Relaxed point defects in BiIr5Al6Zn6O24 (P-3m1)

Each is one defect in a periodic cell, named by the atoms that it adds and removes. Nearby atoms may have rearranged, and its site needn't be the most stable one. Unless it was free, the lattice is the bulk crystal's, which may come from another functional.

Ir in place of one O atom (Al18Bi3Ir16O71Zn18, charge -2, atomic moments summing to 1 μB), loosely relaxed in r2SCAN:
126
Lattice="8.7911 5.0756 0 0 10.1511 0 0 0 15.205" pbc="T T T"
Bi 0.004 0.409 0.004
Bi 2.57 4.864 0.005
Zn 0.022 3.38 0.636
Zn 5.857 3.396 0.712
Zn 2.919 8.453 0.712
O 5.826 6.753 1.447
O 8.786 11.882 1.449
O 4.518 9.335 1.544
O 5.895 11.722 1.544
O 2.957 11.827 1.458
O 4.263 4.26 1.561
O 7.411 4.335 1.555
O 2.882 6.642 1.558
O 1.372 9.404 1.558
O 7.325 9.306 1.922
O -0.001 1.696 1.952
O 1.464 4.23 1.961
Al 4.373 5.916 2.506
Al 4.407 10.99 2.499
Al 8.785 13.557 2.506
Al 7.29 5.88 2.648
Al 5.797 8.456 2.634
Al 7.296 11.055 2.635
Al 2.989 3.384 2.658
Al 1.486 5.975 2.653
Al 1.495 10.948 2.654
Zn 8.784 8.465 3.349
O 5.808 5.21 3.583
O 4.474 7.513 3.578
O 7.031 7.461 3.646
O 1.323 7.594 3.585
O 5.8 10.186 3.625
O 2.98 10.269 3.579
O 8.775 10.484 3.648
O 4.318 12.586 3.58
O 7.451 12.673 3.578
O 8.788 15.16 3.648
O 1.757 2.368 3.667
O 2.989 5.113 3.653
Zn 5.859 3.397 4.385
Zn 2.92 8.454 4.385
Ir 5.747 6.714 5.003
Ir 3.059 11.767 5.002
Ir 8.78 11.971 5.003
Zn 2.858 5.047 5.619
Zn 8.78 5.152 5.615
Zn 5.922 10.116 5.582
Ir 0.082 3.336 5.877
O 3.068 3.185 6.334
O 7.101 5.934 6.343
O 1.34 6.111 6.343
O 5.748 8.281 6.338
O 1.705 10.976 6.334
O 7.424 11.184 6.338
O 5.859 3.385 6.392
O 4.432 5.948 6.412
O 2.928 8.46 6.392
O 4.372 11.011 6.416
O 8.787 13.491 6.413
Ir 1.555 2.485 7.543
Ir 7.268 7.603 7.544
Ir 8.77 10.207 7.546
Ir 5.811 5.053 7.655
Ir 4.35 7.585 7.656
Ir 1.461 7.668 7.656
Ir 2.994 10.119 7.662
Ir 4.456 12.65 7.663
Ir 7.328 12.742 7.657
O 0.014 1.809 8.736
O 1.37 4.159 8.736
O 7.416 9.253 8.773
O 4.5 4.12 8.946
O 7.19 4.195 8.943
O 5.736 6.696 8.898
O 0 6.913 8.899
O 2.893 6.903 8.943
O 1.613 9.27 8.947
O 3.093 11.749 8.933
O 4.298 9.195 8.955
O 5.907 11.983 8.955
Zn 0.005 0.031 9.639
Zn 2.906 5.055 9.639
Zn 5.882 10.139 9.649
Ir 0.004 3.381 10.062
Ir 5.866 3.387 10.304
Ir 2.93 8.453 10.304
Zn 5.773 6.718 10.87
Zn 3.02 11.791 10.909
Zn 8.79 11.942 10.871
O 1.378 2.588 11.39
O 7.415 7.667 11.384
O 8.789 10.045 11.385
O 0 0.004 11.617
O 2.926 5.072 11.616
O 5.86 10.151 11.625
O 5.819 4.903 11.69
O 1.594 7.735 11.69
O 4.221 7.659 11.691
O 2.973 9.967 11.692
O 4.576 12.744 11.692
O 7.199 12.817 11.691
Al 0 1.735 12.447
Al 1.426 4.206 12.447
Al 7.363 9.283 12.448
Al 4.383 4.214 12.703
Al 7.319 4.253 12.702
Al 2.907 6.76 12.703
Al 1.473 9.323 12.703
Al 4.408 9.284 12.702
Al 5.885 11.843 12.702
O 8.788 8.459 13.275
O 1.435 0.854 13.524
O 2.908 3.405 13.524
O 1.472 5.888 13.527
O 7.358 5.931 13.529
O 5.884 8.481 13.528
O 7.318 10.966 13.527
O 4.21 5.813 13.734
O 0.001 8.673 13.736
O 4.574 10.894 13.734
O 5.863 3.386 13.815
O 2.929 8.455 13.815
Zn 5.794 6.729 14.515
Zn 0 6.84 14.519
Zn 2.985 11.811 14.529
Bi 6.192 9.961 15.203

Ir in place of one Zn atom (Al18Bi3Ir16O72Zn17, charge +1), loosely relaxed in r2SCAN:
126
Lattice="8.7911 5.0756 0 0 10.1511 0 0 0 15.205" pbc="T T T"
Bi 2.944 5.078 0.013
Bi 5.864 10.136 0.013
Zn 0.012 3.407 0.681
Zn 2.97 8.435 0.67
Zn 5.845 13.511 0.681
O 0.013 6.755 1.444
O 5.872 6.759 1.446
O 2.946 11.836 1.444
O 1.44 9.318 1.526
O 0.011 1.632 1.555
O 4.338 4.246 1.634
O 1.535 4.271 1.628
O 2.962 6.691 1.64
O 4.476 9.314 1.64
O 7.281 9.344 1.633
O 5.857 11.76 1.628
O 7.382 14.399 1.554
Al 7.311 5.929 2.489
Al 0.021 8.412 2.486
Al 1.515 10.999 2.487
Al 2.936 3.372 2.59
Al 1.48 5.918 2.594
Al 4.415 5.908 2.597
Al 5.881 8.447 2.597
Al 4.404 10.984 2.595
Al 7.337 10.995 2.59
O 0.064 10.112 3.39
O 1.6 2.435 3.573
O 2.941 5.065 3.598
O 5.895 5.226 3.587
O 0.012 5.276 3.636
O 1.327 7.536 3.582
O 7.211 7.506 3.587
O 5.874 10.144 3.598
O 2.927 10.306 3.581
O 4.227 12.576 3.637
O 7.48 12.62 3.573
O 4.598 7.495 3.651
Zn 0.014 3.377 4.34
Zn 2.924 8.46 4.339
Zn 5.873 13.525 4.34
Ir 2.879 1.662 4.989
Ir 5.926 6.728 5.012
Ir 8.788 11.901 4.99
Ir 8.696 5.128 5.405
Zn 2.927 5.076 5.574
Zn 5.857 10.15 5.574
O 2.897 3.234 6.324
O 1.344 6.023 6.325
O 4.531 5.979 6.331
O 5.878 8.31 6.332
O 4.246 11.05 6.325
O 7.436 11.097 6.324
O 1.545 0.922 6.402
O 5.813 3.371 6.407
O 2.95 8.447 6.389
O 8.779 8.504 6.406
O 8.764 13.426 6.402
O 7.19 5.998 6.499
Ir 4.353 2.516 7.608
Ir 1.437 2.552 7.619
Ir 5.836 5.062 7.648
Ir 1.459 7.634 7.608
Ir 4.408 7.605 7.599
Ir 7.327 7.64 7.648
Ir 2.908 10.143 7.609
Ir 8.788 10.196 7.606
Ir 7.3 12.704 7.616
O 2.884 1.67 8.82
O 5.869 6.762 8.84
O 8.785 11.891 8.819
O 4.47 4.128 8.883
O 1.34 4.198 8.866
O 7.185 4.156 8.901
O 2.932 6.903 8.854
O 8.784 6.923 8.903
O 1.576 9.24 8.89
O 4.278 9.234 8.855
O 7.45 9.29 8.883
O 5.825 11.966 8.866
Zn 8.776 5.082 9.641
Zn 2.921 5.09 9.657
Zn 5.843 10.149 9.657
Ir 0.002 3.416 10.231
Ir 2.938 8.453 10.221
Ir 5.832 13.515 10.233
Zn 2.912 1.681 10.882
Zn 5.874 6.758 10.892
Zn 8.789 11.862 10.88
O 1.318 2.633 11.606
O 0.002 4.932 11.618
O 5.853 4.894 11.603
O 2.931 5.075 11.629
O 1.621 7.692 11.601
O 4.261 7.69 11.601
O 7.479 7.709 11.603
O 2.939 9.974 11.602
O 0.002 10.149 11.612
O 5.86 10.149 11.629
O 4.519 12.756 11.618
O 7.169 12.767 11.606
Al 0.002 1.7 12.612
Al 1.46 4.233 12.635
Al 4.397 4.218 12.632
Al 2.94 6.77 12.629
Al 1.476 9.298 12.609
Al 4.397 9.293 12.629
Al 7.335 9.308 12.632
Al 5.854 11.844 12.635
Al 7.319 14.373 12.612
O 2.926 3.46 13.605
O 1.54 5.886 13.603
O 4.339 5.878 13.594
O 7.387 5.885 13.563
O 0.003 8.522 13.567
O 5.868 8.528 13.594
O 4.462 10.947 13.603
O 1.411 10.96 13.566
O 7.256 10.96 13.605
O 0.002 3.393 13.748
O 2.946 8.449 13.742
O 5.853 13.526 13.748
Zn 0.005 6.764 14.491
Zn 5.869 6.761 14.491
Zn 2.934 11.838 14.491
Bi 0.006 10.147 15.166

Bi in place of one O atom (Al18Bi4Ir15O71Zn18, charge +1), loosely relaxed in r2SCAN:
126
Lattice="8.7911 5.0756 0 0 10.1511 0 0 0 15.205" pbc="T T T"
Zn 2.941 8.442 0.587
Zn 5.933 13.527 0.594
Zn 0.038 3.352 0.837
O 5.766 6.749 1.27
O 0.013 6.798 1.342
O 4.387 4.254 1.448
O 2.934 6.666 1.476
O 1.436 9.325 1.548
O 7.253 9.322 1.582
O 4.455 9.357 1.559
O 2.961 11.842 1.554
O 5.868 11.78 1.626
O 7.444 14.405 1.558
O 0.12 1.612 1.775
O 1.575 4.118 1.857
Al 5.774 8.327 2.342
Al 4.449 5.906 2.438
Al 3.176 3.37 2.517
Al 0.051 8.421 2.516
Al 7.361 11.061 2.493
Al 7.414 5.799 2.617
Al 1.565 5.955 2.568
Al 1.565 10.876 2.597
Al 4.433 10.967 2.59
O 0.023 5.445 3.446
O 6.976 7.374 3.356
O 3.112 5.119 3.48
O 5.871 5.185 3.529
O 4.514 7.487 3.494
O 1.373 7.547 3.56
O 0.061 10.068 3.587
O 5.949 10.11 3.622
O 2.996 10.263 3.609
O 4.318 12.57 3.619
O 7.512 12.639 3.558
Zn 2.979 8.406 4.362
Zn 5.923 13.524 4.365
Zn 7.304 8.854 4.518
Bi 0.943 3.503 4.584
Ir 2.846 1.711 4.916
Ir 5.813 6.716 4.91
Ir 0.036 6.807 4.964
Zn 0.003 0.015 5.582
Zn 2.943 5.1 5.577
Zn 5.832 10.3 5.755
O 4.52 5.99 6.335
O 7.176 5.989 6.306
O 0.021 8.346 6.347
O 5.878 8.33 6.282
O 1.584 0.918 6.361
O 2.976 3.204 6.403
O 1.359 6.071 6.394
O 2.948 8.469 6.367
O 4.263 11.073 6.355
O 7.499 11.103 6.357
O 5.884 13.53 6.371
O 0.047 3.373 6.706
Ir 5.859 5.07 7.603
Ir 4.395 7.614 7.6
Ir 7.306 7.59 7.649
Ir 1.484 7.664 7.626
Ir 2.952 10.149 7.614
Ir 4.448 12.667 7.625
Ir 7.358 12.726 7.621
Ir 1.52 2.508 7.732
Ir 0.034 5.119 7.687
O 5.807 6.734 8.833
O 4.542 4.146 8.89
O 1.368 4.167 8.94
O 7.215 4.188 8.882
O 0.024 6.859 8.856
O 2.952 6.921 8.875
O 8.771 6.896 8.922
O 4.299 9.232 8.875
O 7.452 9.228 8.901
O 1.626 9.274 8.927
O 3.04 11.79 8.866
O 5.923 11.994 8.913
Zn 2.975 5.09 9.637
Zn 5.872 10.165 9.641
Zn 0.018 10.135 9.656
Ir -0.001 3.384 10.25
Ir 5.889 3.401 10.246
Ir 2.962 8.461 10.244
Zn 0.021 6.791 10.868
Zn 5.864 6.757 10.857
Zn 2.965 11.834 10.872
O 1.34 2.613 11.602
O 0.008 4.924 11.604
O 5.856 4.926 11.643
O 2.949 5.079 11.621
O 1.621 7.714 11.62
O 4.273 7.668 11.643
O 7.462 7.695 11.618
O 2.954 9.984 11.62
O 5.878 10.149 11.621
O 0.013 10.155 11.636
O 4.568 12.771 11.611
O 7.218 12.793 11.627
Al 0.006 1.707 12.608
Al 1.466 4.228 12.579
Al 4.407 4.22 12.625
Al 7.335 4.243 12.633
Al 2.929 6.77 12.627
Al 1.486 9.312 12.623
Al 4.411 9.295 12.611
Al 7.349 9.303 12.618
Al 5.892 11.851 12.595
O 2.952 3.435 13.546
O 1.521 5.904 13.549
O 7.385 5.894 13.577
O 5.871 8.549 13.604
O 1.43 10.966 13.571
O 4.483 10.96 13.578
O 7.289 10.972 13.569
O 4.244 5.825 13.701
O 2.947 8.465 13.743
O 0.021 8.602 13.659
O 5.887 13.524 13.747
O 0.031 3.381 13.751
Zn 2.957 11.835 14.418
Zn 0.014 6.806 14.487
Zn 5.825 6.752 14.457
Bi 0.022 0.115 15.194
Bi 2.769 4.984 15.172
Bi 5.9 10.19 15.16

Bi in place of one O atom (Al18Bi4Ir15O71Zn18, charge +3), loosely relaxed in r2SCAN:
126
Lattice="8.7911 5.0756 0 0 10.1511 0 0 0 15.205" pbc="T T T"
Zn 0.058 3.351 0.644
Zn 3.018 8.387 0.596
Zn 5.967 13.496 0.595
O 0.087 6.716 1.408
O 5.951 6.719 1.41
O 4.439 4.269 1.48
O 2.997 6.619 1.545
O 1.453 9.248 1.48
O 3.039 11.78 1.541
O 7.488 14.398 1.544
O 4.528 9.296 1.602
O 7.361 9.287 1.627
O 5.934 11.734 1.601
O 0.237 1.684 1.907
O 1.591 4.029 1.908
Al 3.288 3.324 2.502
Al 4.486 5.896 2.511
Al 0.068 8.395 2.511
Al 5.894 8.359 2.493
Al 1.697 10.718 2.502
Al 7.43 11.023 2.488
Al 7.379 5.817 2.618
Al 1.583 5.928 2.618
Al 4.516 10.928 2.578
O 4.56 7.477 3.54
O 7.526 12.617 3.539
O 3.056 5.039 3.573
O 5.902 5.175 3.586
O 0.047 5.354 3.579
O 7.112 7.433 3.583
O 1.399 7.528 3.587
O 0.094 10.06 3.572
O 6.008 10.066 3.633
O 3.069 10.231 3.617
O 4.394 12.529 3.617
Bi 0.748 2.95 3.825
Zn 3.011 8.374 4.412
Zn 5.973 13.508 4.412
Ir 2.826 1.75 4.828
Zn 7.518 9.216 4.864
Ir 5.829 6.714 4.974
Ir 0.03 6.823 4.973
Zn 2.951 5.126 5.584
Zn 8.758 15.182 5.584
Zn 5.608 10.284 5.709
O 1.526 0.967 6.253
O 2.855 3.269 6.252
O 1.337 6.01 6.343
O 7.186 5.987 6.343
O 5.861 8.365 6.255
O 7.403 11.04 6.253
O 4.126 11.153 6.331
O 4.506 6.004 6.377
O 2.931 8.468 6.402
O 8.643 8.545 6.384
O 8.774 13.396 6.377
O 5.853 13.529 6.402
Ir 1.405 2.572 7.584
Ir 4.328 2.584 7.589
Ir 5.848 5.078 7.629
Ir 1.457 7.623 7.629
Ir 4.394 7.632 7.624
Ir 7.277 7.616 7.631
Ir 2.856 10.186 7.589
Ir 8.763 10.191 7.632
Ir 7.308 12.68 7.624
O 2.853 1.737 8.764
O 5.839 6.757 8.838
O 8.789 11.868 8.838
O 1.314 4.185 8.858
O 4.505 4.165 8.895
O 2.939 6.923 8.87
O 8.755 6.921 8.859
O 1.576 9.243 8.896
O 4.219 9.284 8.856
O 7.413 9.254 8.88
O 5.79 12.006 8.856
O 7.196 14.295 8.869
Zn 2.925 5.093 9.637
Zn 8.774 5.072 9.637
Zn 5.821 10.174 9.632
Ir 5.854 3.386 10.234
Ir 2.925 8.465 10.234
Ir 8.778 8.467 10.211
Zn 2.932 11.842 10.844
Zn 0.011 6.776 10.866
Zn 5.859 6.754 10.865
O 1.322 2.621 11.582
O 0.01 4.907 11.604
O 5.851 4.912 11.637
O 2.947 5.08 11.628
O 1.602 7.704 11.637
O 4.255 7.669 11.621
O 7.478 7.689 11.604
O 2.951 9.995 11.611
O 0.005 10.135 11.628
O 5.875 10.143 11.616
O 4.542 12.75 11.611
O 7.208 12.783 11.621
Al 0.007 1.686 12.571
Al 1.474 4.227 12.57
Al 4.407 4.206 12.621
Al 7.319 4.228 12.629
Al 2.929 6.775 12.629
Al 1.492 9.308 12.621
Al 4.412 9.283 12.604
Al 7.336 9.3 12.588
Al 5.889 11.84 12.604
O 2.948 3.441 13.557
O 1.535 5.893 13.575
O 7.386 5.876 13.575
O 5.878 8.504 13.575
O 4.52 10.925 13.611
O 1.425 10.954 13.557
O 7.296 10.96 13.575
O 4.25 5.821 13.734
O 2.959 8.453 13.743
O 0.015 8.636 13.734
O 5.881 13.514 13.743
O 0.04 3.361 13.778
Zn 2.979 11.815 14.364
Zn 5.847 6.737 14.486
Zn 0.019 6.795 14.486
Bi 0.014 0.162 15.173
Bi 2.797 4.984 15.173
Bi 5.942 10.104 15.166

Bi in place of one O atom (Al18Bi4Ir15O71Zn18, charge -1), loosely relaxed in r2SCAN:
126
Lattice="8.7911 5.0756 0 0 10.1511 0 0 0 15.205" pbc="T T T"
Bi 3.107 5.16 0.041
Bi 8.778 15.103 0.036
Zn 0.865 2.911 0.355
Zn 2.887 8.457 0.747
Zn 5.838 3.4 0.76
Bi 7.511 9.1 0.89
O 0.066 1.514 1.634
O 2.871 1.712 1.645
O 1.674 4.261 1.601
O 5.738 6.646 1.639
O 0.016 6.884 1.561
O 4.341 4.227 1.727
O 7.368 4.267 1.672
O 2.905 6.697 1.678
O 1.404 9.338 1.69
O 5.784 11.824 1.746
O 4.343 9.35 1.761
Al 1.429 5.937 2.587
Al 7.269 5.917 2.619
Al 0.008 8.469 2.65
Al 2.93 3.365 2.661
Al 4.379 5.872 2.691
Al 5.669 8.4 2.691
Al 1.461 10.989 2.661
Al 4.329 11.011 2.71
Al 7.259 11.131 2.667
O 2.901 5.068 3.644
O 8.766 5.071 3.639
O 7.147 7.532 3.635
O 8.754 10.321 3.598
O 1.557 2.476 3.689
O 4.229 2.464 3.722
O 5.849 5.208 3.72
O 1.312 7.527 3.673
O 4.447 7.487 3.727
O 5.82 10.153 3.658
O 2.88 10.307 3.722
O 7.451 12.658 3.688
Zn 5.831 3.384 4.42
Zn 2.874 8.458 4.42
Zn 8.745 8.471 4.364
Ir 5.848 6.765 5.042
Ir 8.777 11.828 5.017
Ir 2.887 1.702 5.054
Zn 2.914 5.075 5.608
Zn 8.773 5.068 5.601
Zn 5.836 10.155 5.629
O 1.338 5.974 6.35
O 0.004 8.318 6.348
O 1.54 0.91 6.388
O 2.912 3.266 6.382
O 5.864 3.391 6.427
O 4.498 5.973 6.375
O 7.217 5.997 6.36
O 5.861 8.335 6.38
O 2.916 8.449 6.428
O 8.787 8.459 6.407
O 7.428 11.049 6.376
O 4.26 11.074 6.378
Ir 1.457 2.542 7.638
Ir 4.389 2.556 7.629
Ir 0.002 5.065 7.627
Ir 5.872 5.084 7.621
Ir 1.449 7.591 7.615
Ir 4.394 7.6 7.624
Ir 7.332 7.614 7.632
Ir 2.909 10.151 7.626
Ir 7.335 12.696 7.618
O 5.866 6.774 8.843
O 2.935 11.841 8.83
O 8.785 11.829 8.844
O 7.259 14.341 8.846
O 0.001 1.825 8.902
O 1.365 4.172 8.892
O 4.516 4.188 8.876
O 2.921 6.86 8.857
O 1.56 9.217 8.868
O 4.256 9.227 8.87
O 7.461 9.228 8.89
O 5.864 12.011 8.868
Zn 5.864 10.161 9.508
Zn 2.945 5.065 9.673
Zn 0.025 10.155 9.662
Ir 0.028 3.384 10.241
Ir 5.898 3.439 10.191
Ir 2.9 8.417 10.2
Zn 0.011 6.744 10.87
Zn 5.894 6.793 10.872
Zn 3.003 11.825 10.854
O 5.933 10.148 11.432
O 1.411 2.59 11.54
O 4.567 2.721 11.535
O 2.875 9.939 11.535
O 0.039 4.909 11.632
O 5.918 4.945 11.593
O 2.962 5.091 11.646
O 1.614 7.649 11.609
O 4.24 7.676 11.552
O 7.501 7.697 11.625
O 0.027 10.136 11.635
O 7.218 12.819 11.555
Al 4.434 9.318 12.43
Al 5.898 11.852 12.464
Al 0.065 1.679 12.601
Al 1.524 4.209 12.618
Al 4.469 4.281 12.629
Al 1.474 9.239 12.643
Al 7.283 9.36 12.571
Al 7.347 14.384 12.641
Al 2.95 6.782 12.656
O 4.428 11.004 13.132
O 5.793 8.657 13.464
O 7.152 10.989 13.506
O 0.252 3.254 13.618
O 3.009 3.5 13.615
O 7.454 5.888 13.613
O 4.418 5.958 13.56
O 1.415 10.895 13.616
O 8.785 13.538 13.584
O 5.875 3.432 13.732
O 1.583 5.846 13.665
O 2.902 8.441 13.744
Zn 3.026 11.802 14.178
Zn 5.988 6.962 14.442
Zn 8.705 11.683 14.51
Bi 5.348 10.42 15.176

Bi in place of one O atom (Al18Bi4Ir15O71Zn18, charge -3), loosely relaxed in r2SCAN:
126
Lattice="8.7911 5.0756 0 0 10.1511 0 0 0 15.205" pbc="T T T"
Bi 0.13 0.183 -0.002
Bi 2.832 4.87 -0.001
Bi 7.851 9.005 0.737
Zn 1.403 2.573 0.772
Zn 2.933 8.419 0.767
Zn 5.896 13.552 0.767
O 2.965 6.61 1.606
O 5.842 6.659 1.58
O 0.085 6.839 1.586
O 7.48 14.428 1.605
O 4.365 4.218 1.686
O 1.461 9.337 1.688
O 4.437 9.312 1.757
O 5.876 11.804 1.759
O 0.141 1.488 1.931
O 1.711 4.208 1.934
O 2.971 11.82 1.98
Al 1.524 5.906 2.636
Al 4.448 5.868 2.588
Al 7.369 5.878 2.634
Al 0.074 8.441 2.591
Al 5.819 8.388 2.611
Al 7.369 11.071 2.612
Al 4.429 10.978 2.756
Al 3.06 3.362 2.852
Al 1.55 10.896 2.852
O 5.924 10.114 3.632
O 3.077 5.092 3.725
O 0.022 5.247 3.654
O 5.938 5.198 3.666
O 1.398 7.485 3.669
O 4.549 7.473 3.654
O 7.189 7.508 3.651
O 0.059 10.016 3.725
O 7.524 12.627 3.656
O 3.008 10.212 3.85
O 1.622 2.446 3.879
O 4.381 12.592 3.85
Zn 8.779 8.466 4.343
Zn 2.973 8.356 4.43
Zn 5.971 13.551 4.43
Ir 5.882 6.74 5.015
Ir 0.034 6.763 5.017
Ir 2.987 11.811 5.139
Zn 2.957 5.072 5.646
Zn 0.017 10.129 5.646
Zn 5.89 10.133 5.587
O 5.852 8.318 6.341
O 7.442 11.074 6.34
O 2.939 3.264 6.407
O 5.875 3.396 6.429
O 1.374 5.973 6.367
O 4.519 5.991 6.369
O 7.235 5.973 6.366
O 0.002 8.317 6.371
O 2.927 8.441 6.428
O 8.78 8.466 6.415
O 1.574 11.048 6.406
O 4.358 11.017 6.452
Ir 1.461 2.538 7.631
Ir 4.407 2.544 7.645
Ir 5.867 5.085 7.616
Ir 1.463 7.603 7.616
Ir 4.39 7.607 7.619
Ir 7.314 7.615 7.6
Ir 2.929 10.135 7.647
Ir 8.782 10.161 7.601
Ir 7.331 12.693 7.618
O 7.232 4.176 8.844
O 5.849 6.77 8.821
O 2.929 6.873 8.845
O 7.381 9.273 8.807
O 2.94 11.837 8.821
O 8.783 11.852 8.822
O 1.34 4.18 8.86
O 4.49 4.202 8.855
O 8.771 6.898 8.861
O 1.534 9.237 8.856
O 4.254 9.207 8.897
O 5.874 12.014 8.897
Zn 2.907 5.086 9.635
Zn 8.768 5.089 9.635
Zn 5.827 10.17 9.575
Ir 5.858 3.459 10.203
Ir 2.864 8.422 10.201
Ir 8.728 8.494 10.153
Zn 5.753 6.794 10.844
Zn 8.714 11.921 10.845
Zn 2.936 11.837 10.873
O 1.313 2.624 11.409
O 4.51 2.727 11.5
O 7.345 7.704 11.45
O 2.823 9.954 11.5
O 8.721 10.087 11.45
O 5.81 10.178 11.485
O 5.802 4.97 11.599
O 8.644 5.043 11.555
O 2.884 5.217 11.555
O 1.527 7.715 11.598
O 4.164 7.7 11.592
O 7.134 12.844 11.592
Al 1.376 4.277 12.481
Al 8.704 6.819 12.481
Al 7.246 9.349 12.541
Al 4.31 9.353 12.523
Al 5.774 11.891 12.521
Al 4.352 4.33 12.582
Al 1.356 9.29 12.582
Al 7.25 4.259 12.689
Al 2.865 6.816 12.688
O 4.295 11.054 13.246
O 1.289 0.797 13.316
O 2.884 3.559 13.317
O 8.737 8.489 13.306
O 5.72 8.648 13.474
O 7.09 11.022 13.471
O 1.484 5.886 13.588
O 7.365 5.921 13.591
O 5.784 3.442 13.718
O 4.262 5.929 13.667
O 2.841 8.495 13.718
O 8.717 13.643 13.666
Zn 2.786 1.774 14.17
Zn 5.9 6.944 14.498
Zn 8.656 11.715 14.496
Bi 5.521 10.349 15.177

Bi in place of one O atom (Al18Bi4Ir15O71Zn18, charge +2, atomic moments summing to 0.8 μB), loosely relaxed in r2SCAN:
126
Lattice="8.7911 5.0756 0 0 10.1511 0 0 0 15.205" pbc="T T T"
Zn 2.986 8.389 0.594
Zn 5.941 13.522 0.599
Zn 0.058 3.358 0.733
O 0.035 6.743 1.38
O 5.902 6.738 1.381
O 4.414 4.258 1.507
O 2.97 6.631 1.539
O 1.438 9.264 1.477
O 7.468 14.419 1.524
O 4.491 9.317 1.577
O 7.301 9.314 1.589
O 2.994 11.797 1.565
O 5.895 11.753 1.581
O 1.593 4.109 1.816
O 0.197 1.668 1.892
Al 3.206 3.347 2.537
Al 4.468 5.901 2.509
Al 0.047 8.393 2.495
Al 5.84 8.373 2.46
Al 1.653 10.738 2.527
Al 7.387 11.049 2.462
Al 1.551 5.881 2.613
Al 7.396 5.852 2.622
Al 4.479 10.948 2.57
O 4.537 7.482 3.536
O 7.057 7.491 3.535
O 8.764 10.434 3.537
O 7.502 12.624 3.533
O 3.068 5.063 3.562
O 5.908 5.201 3.571
O 1.374 7.5 3.561
O 0.079 10.007 3.553
O 5.955 10.094 3.611
O 3.055 10.205 3.611
O 4.384 12.544 3.613
Bi 0.821 2.827 4.132
Zn 2.975 8.355 4.397
Zn 5.957 13.528 4.393
Zn 7.543 9.198 4.697
Ir 2.916 11.831 4.891
Ir 5.826 6.728 4.96
Ir 0.014 6.816 4.956
Zn 2.942 5.095 5.571
Zn 8.776 15.21 5.568
Zn 5.697 10.241 5.725
O 2.918 3.238 6.296
O 1.341 6.014 6.328
O 7.182 5.985 6.337
O 5.866 8.337 6.281
O 1.585 11.064 6.316
O 7.431 11.056 6.281
O 4.511 5.987 6.366
O 0.001 8.327 6.362
O 2.947 8.451 6.4
O 8.64 8.562 6.416
O 4.223 11.102 6.398
O 5.871 13.525 6.399
Ir 1.438 2.552 7.603
Ir 4.373 2.563 7.614
Ir 5.86 5.065 7.62
Ir 1.475 7.621 7.619
Ir 4.398 7.61 7.631
Ir 7.294 7.611 7.629
Ir 2.906 10.156 7.617
Ir 8.779 10.191 7.631
Ir 7.33 12.693 7.629
O 2.891 1.714 8.782
O 5.85 6.743 8.842
O 0.014 6.801 8.846
O 1.325 4.179 8.863
O 4.519 4.165 8.9
O 2.938 6.905 8.875
O 8.768 6.919 8.867
O 1.585 9.231 8.897
O 4.26 9.242 8.885
O 7.428 9.252 8.876
O 5.841 11.999 8.879
O 7.214 14.309 8.874
Zn 2.934 5.08 9.638
Zn 0.002 10.148 9.638
Zn 5.843 10.166 9.636
Ir 5.872 3.392 10.235
Ir 2.929 8.45 10.237
Ir 8.784 8.468 10.213
Zn 0.014 6.776 10.866
Zn 5.865 6.757 10.865
Zn 2.94 11.843 10.858
O 1.325 2.622 11.581
O 0.01 4.909 11.601
O 5.858 4.916 11.631
O 2.941 5.081 11.621
O 1.601 7.704 11.637
O 4.259 7.671 11.618
O 7.479 7.695 11.599
O 2.949 9.986 11.603
O 0.006 10.141 11.625
O 5.88 10.146 11.613
O 4.552 12.761 11.601
O 7.215 12.787 11.625
Al 0.007 1.695 12.579
Al 1.469 4.229 12.585
Al 4.407 4.218 12.617
Al 7.325 4.235 12.633
Al 2.931 6.771 12.629
Al 1.487 9.308 12.624
Al 4.413 9.286 12.597
Al 7.344 9.3 12.602
Al 5.89 11.845 12.599
O 2.947 3.44 13.543
O 1.428 10.958 13.548
O 1.53 5.896 13.574
O 7.384 5.884 13.57
O 5.877 8.514 13.571
O 4.501 10.94 13.578
O 7.291 10.964 13.573
O 4.272 5.838 13.687
O 2.957 8.456 13.738
O 0.014 8.638 13.724
O 5.878 13.521 13.739
O 0.034 3.365 13.765
Zn 2.971 11.826 14.356
Zn 5.843 6.747 14.483
Zn 0.014 6.8 14.486
Bi 0.013 0.177 15.184
Bi 2.824 4.995 15.181
Bi 5.909 10.126 15.155
